Relaxed structures: Cmcm Fe3Al2Si4(010) on Pnma LaYO3(001)

3 cells of Fe3Al2Si4(010) on 2 of LaYO3(001), with [100] along [110]; the film is strained by −0.7% and −4.0% in the plane and +2.2% along its normal. The learned potential PET-MAD placed the film on the substrate, for up to three pairs of terminations. DFT then relaxed up to 6 Å on each side of the interface, with the rest of the substrate held and the rest of the film rigid, and the same atoms of each slab alone.

The interface (24 Al, 36 Fe, 28 La, 84 O, 48 Si and 28 Y atoms), relaxed in r2SCAN+rVV10:
248
Lattice="6.0746 8.4871 0 -6.0746 8.4871 0 0 0 46.08" pbc="T T F"
O 2.263 4.059 6.994
O -3.814 8.67 6.991
O 2.26 8.67 6.991
O 2.263 12.546 6.994
O 0.551 6.366 7.402
O 0.551 14.853 7.402
La -3.135 6.367 7.517
La 2.94 6.367 7.517
La -2.817 10.608 7.697
La 3.257 10.608 7.697
Y 0.226 4.265 7.853
Y -5.851 8.466 7.853
Y 0.224 8.466 7.853
Y 0.226 12.752 7.853
O -0.42 2.121 7.995
O -0.42 10.608 7.995
O -1.766 4.893 8.891
O -1.77 7.842 8.884
O 4.305 7.842 8.884
O -1.766 13.38 8.891
O 1.014 4.527 9.81
O -5.064 8.207 9.81
O 1.011 8.207 9.81
O 1.014 13.014 9.81
O -3.353 10.609 9.936
O 2.721 10.609 9.936
La -0.327 6.364 10.572
La -0.327 14.851 10.572
Y -3.003 4.263 10.668
Y -3.004 8.466 10.668
Y 3.071 8.466 10.668
Y -3.003 12.751 10.668
La 0.363 2.122 10.847
La 0.363 10.609 10.847
O -2.684 6.366 11.452
O 3.391 6.366 11.452
O -1.178 3.657 11.826
O -1.178 9.074 11.826
O 4.896 9.074 11.826
O -1.178 12.144 11.826
O 1.859 3.657 12.507
O -4.215 9.074 12.507
O 1.859 9.074 12.507
O 1.859 12.144 12.507
O 0.364 6.365 12.87
O 0.364 14.852 12.87
La -2.735 10.609 13.54
La 3.339 10.609 13.54
Y 0 0 13.633
Y 0 4.244 13.633
Y 0 8.487 13.633
Y 0 12.731 13.633
La -3.339 6.365 13.727
La 2.735 6.365 13.727
O -0.364 2.122 14.397
O -0.364 10.609 14.397
O -1.859 4.83 14.76
O -1.859 7.901 14.76
O 4.215 7.901 14.76
O -1.859 13.317 14.76
O 1.178 4.83 15.441
O -4.896 7.901 15.441
O 1.178 7.901 15.441
O 1.178 13.317 15.441
O -3.401 10.609 15.804
O 2.674 10.609 15.804
La -0.302 6.365 16.474
La -0.302 14.852 16.474
Y -3.037 4.244 16.567
Y 3.037 4.244 16.567
Y -3.037 8.487 16.567
Y 3.037 8.487 16.567
La 0.302 2.122 16.66
La 0.302 10.609 16.66
O -2.674 6.365 17.331
O 3.401 6.365 17.331
O -1.178 3.657 17.693
O -1.178 9.074 17.693
O 4.896 9.074 17.693
O -1.178 12.144 17.693
O 1.859 3.657 18.375
O -4.215 9.074 18.375
O 1.859 9.074 18.375
O 1.859 12.144 18.375
O 0.364 6.365 18.737
O 0.364 14.852 18.737
La -2.735 10.609 19.408
La 3.339 10.609 19.408
Y 0 0 19.501
Y 0 4.244 19.501
Y 0 8.487 19.501
Y 0 12.731 19.501
La -3.339 6.365 19.594
La 2.735 6.365 19.594
O -0.364 2.122 20.265
O -0.364 10.609 20.265
O -1.859 4.83 20.627
O -1.859 7.901 20.627
O 4.215 7.901 20.627
O -1.859 13.317 20.627
O 1.222 4.985 21.222
O -4.878 7.821 21.265
O 1.173 13.229 21.336
O 1.114 8.049 21.394
O -3.387 10.599 21.632
O 2.714 10.59 21.714
La -0.337 14.778 22.291
Y 2.991 4.233 22.404
La -0.272 6.441 22.394
Y -3.054 8.498 22.417
Y 3.055 12.693 22.443
Y 3.024 8.498 22.454
La 0.264 10.595 22.506
La 0.225 2.045 22.58
O -2.636 6.338 23.142
O 3.244 6.38 23.184
O -1.143 12.321 23.53
O -1.185 9.068 23.592
O 4.838 8.967 23.746
O -1.287 3.553 23.779
O 1.533 3.546 23.884
O -4.416 9.106 24.039
O 1.84 12.015 24.276
O 1.776 8.978 24.422
O 0.539 14.758 24.438
O 0.088 6.441 24.774
La 3.461 10.547 25.322
Y 0.097 12.707 25.319
La -3.114 6.232 25.394
La 2.536 6.686 25.406
La -3.234 10.665 25.388
Y 0.105 16.721 25.378
Y 0.127 4.263 25.451
Y -0.283 8.692 25.576
O 0.223 1.964 26.176
O -2.638 8.381 26.239
O -0.952 10.886 26.222
O 2.257 4.437 26.281
O -1.839 4.567 26.402
O 4.273 7.836 26.366
Al 0.789 14.127 27.949
Al 0.4 1.66 27.959
Al 2.509 4.349 28.047
Si 0.947 7.682 27.981
Al -3.175 8.451 27.979
Si 2.132 10.946 27.973
Al -1.181 11.189 28.015
Si -1.598 4.912 28.068
Al 4.554 7.303 28.062
Fe -5.409 7.933 29.189
Fe -3.46 10.635 29.209
Fe -1.443 13.478 29.23
Fe 0.535 5.677 29.272
Fe -1.387 7.092 29.283
Fe -1.463 2.921 29.359
Fe 2.632 8.595 29.377
Fe 0.579 9.902 29.376
Fe 2.643 12.798 29.411
Si 2.739 6.341 29.53
Si 0.734 3.471 29.599
Si -3.588 6.544 29.58
Si 4.814 9.184 29.621
Si -1.572 9.338 29.633
Si 0.461 12.197 29.619
Si 0.617 7.806 30.343
Si 2.612 10.672 30.341
Si -1.435 5.018 30.472
Si -2.449 12.071 30.631
Si -0.384 14.929 30.568
Si -4.461 9.273 30.671
Si -0.561 2.29 31.343
Si 1.46 5.127 31.288
Si -2.275 7.717 31.307
Si 3.508 7.926 31.318
Si -0.285 10.577 31.338
Si 1.733 13.424 31.357
Fe 3.633 5.708 31.733
Fe 1.619 2.891 31.752
Fe -4.46 7.162 31.757
Fe 5.675 8.539 31.757
Fe 1.607 9.254 31.839
Fe -2.453 9.962 31.758
Fe -0.432 12.807 31.758
Fe -2.468 3.575 31.861
Fe -0.39 6.444 31.857
Al -0.272 4.215 32.898
Al -2.572 5.821 32.905
Al 1.762 7.027 32.894
Al -0.555 8.65 32.905
Al 3.767 9.85 32.902
Al 1.462 11.475 32.903
Si -4.464 9.259 33.027
Si -2.439 12.088 33.012
Si -0.417 14.914 32.989
Si -2.439 3.596 34.184
Si -0.414 6.425 34.184
Si 1.611 9.254 34.184
Al 1.474 2.987 34.306
Al 3.499 5.816 34.306
Al -4.33 7.037 34.304
Al 5.524 8.645 34.306
Al -2.305 9.866 34.304
Al -0.28 12.695 34.304
Fe -0.412 4.303 35.445
Fe -2.447 5.72 35.444
Fe 1.612 7.133 35.445
Fe -0.422 8.549 35.444
Fe -4.465 9.256 35.395
Fe 3.637 9.961 35.445
Fe 1.603 11.379 35.444
Fe -2.44 12.085 35.395
Fe -0.415 14.914 35.395
Si -0.273 2.08 35.852
Si 1.752 4.909 35.852
Si 3.777 7.738 35.852
Si -2.583 7.942 35.851
Si -0.558 10.771 35.851
Si 1.467 13.6 35.851
Si -2.443 3.597 36.523
Si -0.418 6.426 36.523
Si 1.606 9.255 36.523
Si -5.479 7.842 36.824
Si -3.454 10.671 36.824
Si -1.429 13.5 36.824
Si 0.456 3.697 37.56
Si -3.312 6.327 37.561
Si 2.481 6.526 37.56
Si -1.288 9.156 37.561
Si 4.506 9.355 37.56
Si 0.737 11.986 37.561
Fe 0.591 1.469 37.9
Fe 2.616 4.298 37.9
Fe -1.429 5.012 37.924
Fe 4.641 7.127 37.9
Fe 0.596 7.841 37.924
Fe -3.45 8.554 37.895
Fe 2.621 10.67 37.924
Fe -1.425 11.383 37.895
Fe 0.6 14.212 37.895
Al -1.316 2.814 39.041
Al 0.709 5.643 39.041
Al -1.542 7.206 39.039
Al 2.734 8.472 39.041
Al 0.483 10.035 39.039
Al 2.508 12.864 39.039
Si -5.469 7.838 39.167
Si -3.444 10.667 39.167
Si -1.419 13.496 39.167

The strained slab of Cmcm Fe3Al2Si4(010) alone (24 Al, 36 Fe and 48 Si atoms), relaxed in r2SCAN+rVV10:
108
Lattice="6.0746 8.4871 0 -6.0746 8.4871 0 0 0 25.6" pbc="T T F"
Si -1.252 4.811 7.195
Si 0.853 7.679 7.202
Si 2.324 10.818 7.243
Al 0.445 1.515 7.321
Al 4.521 7.191 7.327
Al -3.347 8.439 7.295
Al -1.341 11.26 7.342
Al 2.457 4.367 7.379
Al 0.703 14.096 7.353
Fe -5.493 7.814 8.405
Fe -3.501 10.654 8.397
Fe -1.461 13.469 8.389
Fe -1.531 2.796 8.466
Fe 0.566 5.7 8.472
Fe -1.445 7.105 8.463
Fe 2.647 8.621 8.463
Fe 0.535 9.888 8.47
Fe 2.615 12.792 8.476
Si 0.646 3.467 8.785
Si 2.722 6.356 8.785
Si -3.607 6.522 8.8
Si 4.808 9.097 8.835
Si -1.626 9.324 8.805
Si 0.448 12.136 8.794
Si -1.461 4.99 9.548
Si 0.562 7.813 9.557
Si 2.566 10.665 9.622
Si -4.491 9.23 9.808
Si -2.48 12.063 9.811
Si -0.443 14.886 9.803
Si -0.605 2.262 10.514
Si 1.447 5.079 10.492
Si -2.316 7.708 10.506
Si 3.456 7.928 10.514
Si -0.313 10.539 10.506
Si 1.724 13.381 10.505
Fe 1.571 2.852 10.913
Fe 3.614 5.695 10.91
Fe -4.498 7.121 10.927
Fe 5.642 8.51 10.942
Fe -2.486 9.946 10.924
Fe -0.449 12.773 10.911
Fe -2.459 3.597 11.002
Fe -0.442 6.394 10.993
Fe 1.561 9.214 10.996
Al -0.306 4.188 12.073
Al -2.603 5.795 12.082
Al 1.708 7.003 12.07
Al -0.581 8.614 12.08
Al 3.725 9.85 12.082
Al 1.446 11.448 12.067
Si -4.497 9.233 12.194
Si -2.473 12.061 12.19
Si -0.448 14.889 12.191
Si -2.471 3.572 13.353
Si -0.446 6.401 13.353
Si 1.579 9.23 13.353
Al 1.442 2.963 13.474
Al 3.467 5.793 13.474
Al -4.362 7.013 13.473
Al 5.492 8.622 13.474
Al -2.337 9.842 13.473
Al -0.312 12.672 13.473
Fe -0.444 4.28 14.614
Fe -2.479 5.697 14.612
Fe 1.581 7.109 14.614
Fe -0.454 8.526 14.612
Fe -4.497 9.232 14.564
Fe 3.605 9.938 14.614
Fe 1.571 11.355 14.612
Fe -2.472 12.061 14.564
Fe -0.447 14.89 14.564
Si -0.304 2.056 15.02
Si 1.72 4.885 15.02
Si 3.745 7.714 15.02
Si -2.615 7.918 15.019
Si -0.59 10.747 15.019
Si 1.435 13.576 15.019
Si -2.475 3.573 15.691
Si -0.45 6.402 15.691
Si 1.575 9.231 15.691
Si -5.511 7.818 15.992
Si -3.486 10.647 15.992
Si -1.461 13.476 15.992
Si 0.424 3.673 16.728
Si -3.344 6.304 16.729
Si 2.449 6.502 16.728
Si -1.319 9.133 16.729
Si 4.474 9.331 16.728
Si 0.705 11.962 16.729
Fe 0.56 1.445 17.069
Fe 2.584 4.274 17.069
Fe -1.46 4.988 17.093
Fe 4.609 7.103 17.069
Fe 0.565 7.817 17.093
Fe -3.481 8.53 17.064
Fe 2.59 10.646 17.093
Fe -1.456 11.359 17.064
Fe 0.569 14.188 17.064
Al -1.347 2.79 18.209
Al 0.678 5.62 18.209
Al -1.574 7.182 18.207
Al 2.702 8.448 18.209
Al 0.451 10.011 18.207
Al 2.476 12.84 18.207
Si -5.5 7.814 18.336
Si -3.476 10.643 18.336
Si -1.451 13.472 18.336

The interface (24 Al, 36 Fe, 28 La, 84 O, 48 Si and 28 Y atoms), relaxed in r2SCAN+rVV10:
248
Lattice="6.0746 8.4871 0 -6.0746 8.4871 0 0 0 46.08" pbc="T T F"
O 2.263 4.059 6.671
O -3.814 8.67 6.668
O 2.26 8.67 6.668
O 2.263 12.546 6.671
O 0.551 6.366 7.079
O 0.551 14.853 7.079
La -3.135 6.367 7.194
La 2.94 6.367 7.194
La -2.817 10.608 7.374
La 3.257 10.608 7.374
Y 0.226 4.265 7.53
Y -5.851 8.466 7.53
Y 0.224 8.466 7.53
Y 0.226 12.752 7.53
O -0.42 2.121 7.671
O -0.42 10.608 7.671
O -1.766 4.893 8.568
O -1.77 7.842 8.561
O 4.305 7.842 8.561
O -1.766 13.38 8.568
O 1.014 4.527 9.487
O -5.064 8.207 9.487
O 1.011 8.207 9.487
O 1.014 13.014 9.487
O -3.353 10.609 9.614
O 2.721 10.609 9.614
La -0.327 6.364 10.249
La -0.327 14.851 10.249
Y -3.003 4.263 10.345
Y -3.004 8.466 10.345
Y 3.071 8.466 10.345
Y -3.003 12.751 10.345
La 0.363 2.122 10.524
La 0.363 10.609 10.524
O -2.684 6.366 11.129
O 3.391 6.366 11.129
O -1.178 3.657 11.503
O -1.178 9.074 11.503
O 4.896 9.074 11.503
O -1.178 12.144 11.503
O 1.859 3.657 12.184
O -4.215 9.074 12.184
O 1.859 9.074 12.184
O 1.859 12.144 12.184
O 0.364 6.365 12.547
O 0.364 14.852 12.547
La -2.735 10.609 13.217
La 3.339 10.609 13.217
Y 0 0 13.31
Y 0 4.244 13.31
Y 0 8.487 13.31
Y 0 12.731 13.31
La -3.339 6.365 13.404
La 2.735 6.365 13.404
O -0.364 2.122 14.074
O -0.364 10.609 14.074
O -1.859 4.83 14.437
O -1.859 7.901 14.437
O 4.215 7.901 14.437
O -1.859 13.317 14.437
O 1.178 4.83 15.118
O -4.896 7.901 15.118
O 1.178 7.901 15.118
O 1.178 13.317 15.118
O -3.401 10.609 15.481
O 2.674 10.609 15.481
Y -3.037 4.244 16.244
Y 3.037 4.244 16.244
La -0.302 6.365 16.151
Y -3.037 8.487 16.244
Y 3.037 8.487 16.244
La -0.302 14.852 16.151
La 0.302 2.122 16.337
La 0.302 10.609 16.337
O -2.674 6.365 17.008
O 3.401 6.365 17.008
O -1.178 3.657 17.37
O -1.178 9.074 17.37
O 4.896 9.074 17.37
O -1.178 12.144 17.37
O 1.859 3.657 18.052
O -4.215 9.074 18.052
O 1.859 9.074 18.052
O 1.859 12.144 18.052
O 0.364 6.365 18.414
O 0.364 14.852 18.414
La -2.735 10.609 19.085
La 3.339 10.609 19.085
Y 0 0 19.178
Y 0 4.244 19.178
Y 0 8.487 19.178
Y 0 12.731 19.178
La -3.339 6.365 19.271
La 2.735 6.365 19.271
O -0.364 2.122 19.942
O -0.364 10.609 19.942
O -1.859 4.83 20.304
O -1.859 7.901 20.304
O 4.215 7.901 20.304
O -1.859 13.317 20.304
O 1.177 4.93 20.921
O -4.818 7.767 20.86
O 1.174 13.244 21.001
O 1.154 7.972 21.068
O -3.383 10.652 21.332
O 2.716 10.594 21.405
La -0.322 14.855 21.891
Y -3.046 8.463 22.038
Y 2.956 4.293 22.079
La -0.231 6.383 22.111
Y 3.019 12.664 22.131
Y 3.029 8.536 22.212
La 0.242 10.697 22.241
La 0.198 2.205 22.268
O -2.556 6.346 22.742
O 3.208 6.396 22.913
O -1.18 12.348 23.095
O 5.018 8.844 23.169
O -1.166 9.084 23.255
O -4.41 9.27 23.498
O 1.494 3.709 23.692
O -1.393 3.795 23.665
O 1.69 12.134 23.955
O 0.873 14.867 23.976
O 1.805 8.856 24.273
O -0.002 6.326 24.644
La -2.961 10.641 24.726
Y -5.852 8.316 24.817
La -2.947 5.938 24.925
Y -0.335 13.151 24.955
La 2.531 6.576 25.137
Y -0.281 8.49 25.185
Y -0.036 4.016 25.369
O 4.832 6.798 25.617
O -2.526 8.231 25.567
O -0.428 10.826 25.572
O -2.665 12.871 25.595
O 0.758 1.885 25.731
La 2.477 10.826 25.717
O -1.804 3.479 26.74
Al -2.778 8.334 27.329
Al -0.649 11.033 27.335
Al -2.88 12.681 27.341
Al -4.994 9.922 27.408
Al 1.282 13.834 27.376
Al -0.971 15.377 27.368
Fe -0.877 2.761 28.5
Fe -2.789 4.101 28.501
Fe 1.254 5.558 28.485
Fe -0.822 6.99 28.501
Fe -4.9 7.665 28.484
Fe 3.182 8.263 28.509
Fe 1.145 9.677 28.522
Fe -2.847 10.52 28.534
Fe -0.816 13.206 28.606
Si 1.341 3.37 28.837
Si -2.978 6.356 28.797
Si 5.315 8.95 28.758
Si 3.396 6.074 28.902
Si -1.013 9.165 28.879
Si 1.093 11.902 28.871
Si 3.181 10.393 29.342
Si -0.774 4.888 29.406
Si 1.188 7.617 29.494
Si -3.873 9.063 29.884
Si 0.194 14.698 29.88
Si -1.846 11.865 29.975
Si 0.033 2.073 30.498
Si -1.668 7.513 30.532
Si 4.064 7.752 30.528
Si 2.352 13.21 30.519
Si 2.045 4.937 30.556
Si 0.331 10.326 30.558
Fe -1.849 3.39 30.921
Fe -3.863 6.939 30.96
Fe -5.906 8.349 30.951
Fe -1.873 9.754 31.013
Fe -3.898 11.179 30.984
Fe 0.216 12.567 31.003
Fe -1.819 13.993 31.022
Fe 0.189 6.226 31.092
Fe 2.204 9.044 31.082
Al 0.305 3.994 32.097
Al -1.973 5.605 32.101
Al 2.353 6.835 32.128
Al 0.039 8.435 32.131
Al 4.363 9.666 32.092
Al 2.077 11.271 32.1
Si -3.877 9.048 32.25
Si 0.183 14.709 32.247
Si -1.842 11.878 32.284
Si -1.843 3.391 33.416
Si 0.182 6.22 33.416
Si 2.207 9.049 33.416
Al -3.74 6.819 33.533
Al -6.025 8.45 33.533
Al -1.715 9.648 33.533
Al -4 11.279 33.533
Al 0.31 12.477 33.533
Al -1.975 14.108 33.533
Fe -3.87 9.05 34.607
Fe -1.845 11.879 34.607
Fe 0.18 14.708 34.607
Fe 0.178 4.105 34.658
Fe -1.848 5.509 34.657
Fe 2.203 6.934 34.658
Fe 0.177 8.338 34.657
Fe 4.228 9.763 34.658
Fe 2.202 11.167 34.657
Si 0.318 1.883 35.069
Si 2.343 4.712 35.069
Si 4.368 7.541 35.069
Si -1.984 7.728 35.07
Si 0.041 10.557 35.07
Si 2.066 13.386 35.07
Si -1.849 3.392 35.777
Si 0.175 6.221 35.777
Si 2.2 9.05 35.777
Si -4.884 7.635 36.025
Si -2.859 10.464 36.025
Si -0.834 13.293 36.025
Si 1.04 3.499 36.773
Si -2.707 6.11 36.774
Si 3.065 6.328 36.773
Si -0.682 8.939 36.774
Si 5.09 9.157 36.773
Si 1.343 11.768 36.774
Fe -0.834 4.806 37.141
Fe 1.191 7.635 37.141
Fe -2.865 8.352 37.098
Fe -4.878 9.745 37.102
Fe 3.216 10.464 37.141
Fe -0.84 11.181 37.098
Fe -2.853 12.574 37.102
Fe 1.184 14.011 37.098
Fe -0.828 15.403 37.102
Al -0.635 2.543 38.408
Al 1.389 5.372 38.408
Al -1.029 7.062 38.404
Si -4.876 7.633 38.367
Al 3.414 8.201 38.408
Al 0.995 9.891 38.404
Si -2.851 10.462 38.367
Al 3.02 12.72 38.404
Si -0.827 13.291 38.367
Si -0.832 4.804 39.559
Si 1.193 7.633 39.559
Si 3.218 10.462 39.559

The strained slab of Cmcm Fe3Al2Si4(010) alone (24 Al, 36 Fe and 48 Si atoms), relaxed in r2SCAN+rVV10:
108
Lattice="6.0746 8.4871 0 -6.0746 8.4871 0 0 0 25.6" pbc="T T F"
Al -2.782 8.29 6.664
Al -5.068 9.875 6.664
Al -0.757 11.118 6.664
Al -3.044 12.704 6.664
Al 1.267 13.947 6.665
Al -1.019 15.533 6.664
Fe -0.84 2.689 7.797
Fe -2.961 4.159 7.797
Fe 1.185 5.519 7.798
Fe -0.936 6.988 7.797
Fe -4.938 7.668 7.794
Fe 3.209 8.347 7.797
Fe 1.089 9.816 7.798
Fe -2.913 10.497 7.794
Fe -0.888 13.325 7.794
Si 1.278 3.322 8.167
Si 3.303 6.151 8.168
Si -3.054 6.355 8.168
Si 5.327 8.98 8.167
Si -1.029 9.184 8.168
Si 0.996 12.013 8.168
Si -0.888 4.839 8.665
Si 1.137 7.668 8.666
Si 3.162 10.496 8.665
Si -3.925 9.082 9.198
Si -1.9 11.911 9.199
Si 0.124 14.74 9.198
Si -0.041 2.126 9.839
Si 1.984 4.955 9.839
Si -1.735 7.551 9.839
Si 4.008 7.784 9.839
Si 0.29 10.38 9.839
Si 2.315 13.209 9.839
Fe -1.9 3.424 10.35
Fe 0.124 6.253 10.35
Fe -3.929 6.965 10.283
Fe -5.947 8.371 10.283
Fe 2.15 9.082 10.35
Fe -1.904 9.793 10.283
Fe -3.922 11.2 10.283
Fe 0.121 12.623 10.283
Fe -1.897 14.029 10.283
Al 0.255 4.036 11.407
Al -2.031 5.641 11.408
Al 2.28 6.866 11.407
Al -0.006 8.47 11.408
Al 4.305 9.695 11.407
Al 2.019 11.299 11.408
Si -3.926 9.082 11.553
Si -1.9 11.911 11.553
Si 0.124 14.74 11.553
Si -1.898 3.423 12.712
Si 0.127 6.252 12.712
Si 2.151 9.081 12.712
Al 2.019 2.825 12.829
Al 4.043 5.654 12.829
Al -3.795 6.852 12.829
Al 6.068 8.483 12.829
Al -1.77 9.681 12.829
Al 0.255 12.51 12.829
Fe -3.926 9.082 13.903
Fe -1.901 11.911 13.903
Fe 0.124 14.74 13.903
Fe 0.123 4.138 13.954
Fe -1.903 5.541 13.953
Fe 2.147 6.967 13.954
Fe 0.121 8.37 13.953
Fe 4.172 9.796 13.954
Fe 2.146 11.2 13.953
Si 0.262 1.915 14.366
Si 2.287 4.745 14.366
Si 4.312 7.574 14.366
Si -2.04 7.76 14.366
Si -0.015 10.589 14.366
Si 2.01 13.418 14.366
Si -1.905 3.424 15.073
Si 0.12 6.253 15.073
Si 2.145 9.082 15.073
Si -4.939 7.668 15.321
Si -2.914 10.497 15.321
Si -0.89 13.326 15.321
Si 0.985 3.531 16.069
Si -2.763 6.142 16.07
Si 3.009 6.361 16.069
Si -0.738 8.971 16.07
Si 5.034 9.19 16.069
Si 1.287 11.8 16.07
Fe -0.89 4.838 16.437
Fe 1.135 7.667 16.437
Fe -2.921 8.385 16.394
Fe -4.934 9.778 16.398
Fe 3.16 10.496 16.437
Fe -0.896 11.214 16.394
Fe -2.909 12.607 16.398
Fe 1.129 14.043 16.394
Fe -0.884 15.436 16.398
Al -0.691 2.576 17.704
Al 1.334 5.405 17.704
Al -1.085 7.095 17.7
Si -4.932 7.666 17.663
Al 3.359 8.234 17.704
Al 0.94 9.924 17.7
Si -2.907 10.495 17.663
Al 2.965 12.753 17.7
Si -0.882 13.324 17.663
Si -0.888 4.836 18.856
Si 1.137 7.665 18.856
Si 3.162 10.494 18.856

The interface (24 Al, 36 Fe, 28 La, 84 O, 48 Si and 28 Y atoms), relaxed in r2SCAN+rVV10:
248
Lattice="6.0746 8.4871 0 -6.0746 8.4871 0 0 0 46.08" pbc="T T F"
O 2.263 4.059 6.906
O -3.814 8.67 6.903
O 2.26 8.67 6.903
O 2.263 12.546 6.906
O 0.551 6.366 7.314
O 0.551 14.853 7.314
La -3.135 6.367 7.429
La 2.94 6.367 7.429
La -2.817 10.608 7.609
La 3.257 10.608 7.609
Y 0.226 4.265 7.765
Y -5.851 8.466 7.765
Y 0.224 8.466 7.765
Y 0.226 12.752 7.765
O -0.42 2.121 7.906
O -0.42 10.608 7.906
O -1.766 4.893 8.803
O -1.77 7.842 8.796
O 4.305 7.842 8.796
O -1.766 13.38 8.803
O 1.014 4.527 9.722
O -5.064 8.207 9.722
O 1.011 8.207 9.722
O 1.014 13.014 9.722
O -3.353 10.609 9.848
O 2.721 10.609 9.848
La -0.327 6.364 10.484
La -0.327 14.851 10.484
Y -3.003 4.263 10.58
Y -3.004 8.466 10.58
Y 3.071 8.466 10.58
Y -3.003 12.751 10.58
La 0.363 2.122 10.759
La 0.363 10.609 10.759
O -2.684 6.366 11.364
O 3.391 6.366 11.364
O -1.178 3.657 11.738
O -1.178 9.074 11.738
O 4.896 9.074 11.738
O -1.178 12.144 11.738
O 1.859 3.657 12.419
O -4.215 9.074 12.419
O 1.859 9.074 12.419
O 1.859 12.144 12.419
O 0.364 6.365 12.782
O 0.364 14.852 12.782
Y 0 0 13.546
Y 0 4.244 13.546
Y 0 8.487 13.546
La -2.735 10.609 13.452
La 3.339 10.609 13.452
Y 0 12.731 13.546
La -3.339 6.365 13.639
La 2.735 6.365 13.639
O -0.364 2.122 14.309
O -0.364 10.609 14.309
O -1.859 4.83 14.672
O -1.859 7.901 14.672
O 4.215 7.901 14.672
O -1.859 13.317 14.672
O 1.178 4.83 15.353
O -4.896 7.901 15.353
O 1.178 7.901 15.353
O 1.178 13.317 15.353
O -3.401 10.609 15.716
O 2.674 10.609 15.716
La -0.302 6.365 16.386
La -0.302 14.852 16.386
Y -3.037 4.244 16.479
Y 3.037 4.244 16.479
Y -3.037 8.487 16.479
Y 3.037 8.487 16.479
La 0.302 2.122 16.572
La 0.302 10.609 16.572
O -2.674 6.365 17.243
O 3.401 6.365 17.243
O -1.178 3.657 17.605
O -1.178 9.074 17.605
O 4.896 9.074 17.605
O -1.178 12.144 17.605
O 1.859 3.657 18.287
O -4.215 9.074 18.287
O 1.859 9.074 18.287
O 1.859 12.144 18.287
O 0.364 6.365 18.649
O 0.364 14.852 18.649
La -2.735 10.609 19.32
La 3.339 10.609 19.32
Y 0 0 19.413
Y 0 4.244 19.413
Y 0 8.487 19.413
Y 0 12.731 19.413
La -3.339 6.365 19.506
La 2.735 6.365 19.506
O -0.364 2.122 20.177
O -0.364 10.609 20.177
O -1.859 4.83 20.539
O -1.859 7.901 20.539
O 4.215 7.901 20.539
O -1.859 13.317 20.539
O 1.215 4.772 21.2
O -4.845 7.928 21.211
O 1.187 7.866 21.206
O 1.176 13.374 21.203
O -3.333 10.571 21.601
O 2.627 10.625 21.608
La -0.334 6.299 22.152
La -0.323 14.927 22.213
Y -3.001 12.666 22.318
Y 2.98 12.734 22.349
La 0.338 2.115 22.378
Y -3.011 8.478 22.401
Y 2.995 8.531 22.36
La 0.226 10.637 22.582
O 3.37 6.344 22.919
O -1.078 3.817 23.176
O -2.711 6.364 23.151
O 5.079 8.847 23.165
O -1.289 9.171 23.783
O -1.293 12.139 23.777
O 1.835 3.64 24.114
O 1.614 9.226 24.101
O -4.224 9.061 24.211
O 1.663 12.195 24.154
O 0.264 6.446 24.432
O 0.374 14.831 24.615
Y -0.098 4.295 25.046
La 2.666 6.14 25.11
Y 5.981 8.435 25.095
La -3.37 6.374 25.416
La -2.843 10.573 25.35
La 2.969 10.754 25.422
Y -0.026 8.424 25.47
Y -0.094 12.832 25.534
O -0.625 2.154 25.652
O 3.888 8.088 25.653
O -2.106 4.503 26.072
O -0.201 10.626 26.437
O -2.151 8.172 26.466
O -1.957 13.474 26.502
Si 0.147 1.911 27.182
Si 3.275 8.332 27.196
Si 1.025 5.027 27.427
Al -1.39 4.758 27.719
Si 1.473 13.55 28.104
Al 1.366 7.308 28.189
Si -2.311 8.042 28.177
Si -0.135 10.595 28.176
Al -2.092 13.937 28.221
Al 5.948 8.338 28.34
Al 1.984 2.897 28.357
Al 3.657 10.19 28.506
Fe 3.73 7.744 29.394
Fe -0.29 2.22 29.482
Fe -2.377 5.831 29.499
Fe -4.33 7.169 29.46
Fe -0.339 8.558 29.473
Fe -2.252 10.035 29.478
Fe 1.748 11.396 29.517
Fe 1.827 5.071 29.57
Fe -0.272 12.701 29.556
Si -0.165 6.239 29.803
Si -4.454 9.392 29.833
Si -0.413 14.938 29.839
Si -2.138 3.619 29.895
Si 1.853 9.147 29.861
Si -2.429 12.234 29.95
Si 1.735 13.519 30.507
Si -2.342 7.892 30.62
Si -0.239 10.655 30.643
Si 4.786 9.239 30.818
Si 0.728 3.643 30.855
Si 2.77 6.453 30.93
Si -5.197 7.753 31.513
Si 0.561 7.936 31.522
Si 2.637 10.785 31.542
Si -1.454 5.174 31.572
Si -3.173 10.578 31.562
Si -1.125 13.412 31.598
Fe 0.721 1.502 31.954
Fe -1.273 2.916 31.961
Fe 2.76 4.328 32.011
Fe 0.725 5.727 31.984
Fe -3.352 6.427 32.031
Fe 4.785 7.164 31.957
Fe 2.769 8.55 31.956
Fe -1.296 9.268 32.026
Fe 0.773 12.124 32.033
Al -1.155 7.059 33.139
Al -3.471 8.655 33.125
Al 0.881 9.874 33.114
Al -1.424 11.486 33.139
Al 2.904 12.7 33.136
Al 0.602 14.345 33.139
Si 0.735 3.615 33.264
Si 2.759 6.444 33.264
Si 4.784 9.273 33.264
Si -3.313 6.443 34.386
Si -1.289 9.272 34.386
Si 0.736 12.101 34.386
Al 0.86 1.405 34.536
Al -1.417 2.999 34.538
Al 2.885 4.234 34.536
Al 0.607 5.828 34.538
Al 4.91 7.062 34.536
Al 2.632 8.657 34.538
Fe 0.733 3.615 35.613
Fe 2.758 6.444 35.613
Fe -1.283 7.148 35.648
Fe -3.325 8.571 35.647
Fe 4.783 9.273 35.613
Fe 0.742 9.977 35.648
Fe -1.3 11.4 35.647
Fe 2.767 12.806 35.648
Fe 0.725 14.229 35.647
Si -1.13 4.917 36.084
Si 0.895 7.746 36.084
Si -5.499 7.972 36.081
Si 2.92 10.575 36.084
Si -3.474 10.801 36.081
Si -1.449 13.63 36.081
Si -3.316 6.445 36.713
Si -1.291 9.274 36.713
Si 0.734 12.103 36.713
Si -0.279 2.201 37.268
Si 1.745 5.03 37.268
Si 3.77 7.859 37.268
Si -2.439 3.715 37.77
Si -0.414 6.544 37.77
Si -4.192 9.178 37.765
Si 1.611 9.373 37.77
Si -2.167 12.007 37.765
Si -0.142 14.836 37.765
Fe 1.79 2.885 38.11
Fe -0.321 4.346 38.116
Fe 3.815 5.714 38.11
Fe 1.704 7.175 38.116
Fe -2.304 7.861 38.102
Fe 5.84 8.543 38.11
Fe 3.729 10.004 38.116
Fe -0.279 10.691 38.102
Fe 1.746 13.52 38.102
Al -2.206 5.677 39.222
Al -4.43 7.217 39.22
Al -0.181 8.506 39.222
Al -2.405 10.046 39.22
Al 1.844 11.335 39.222
Al -0.38 12.875 39.22
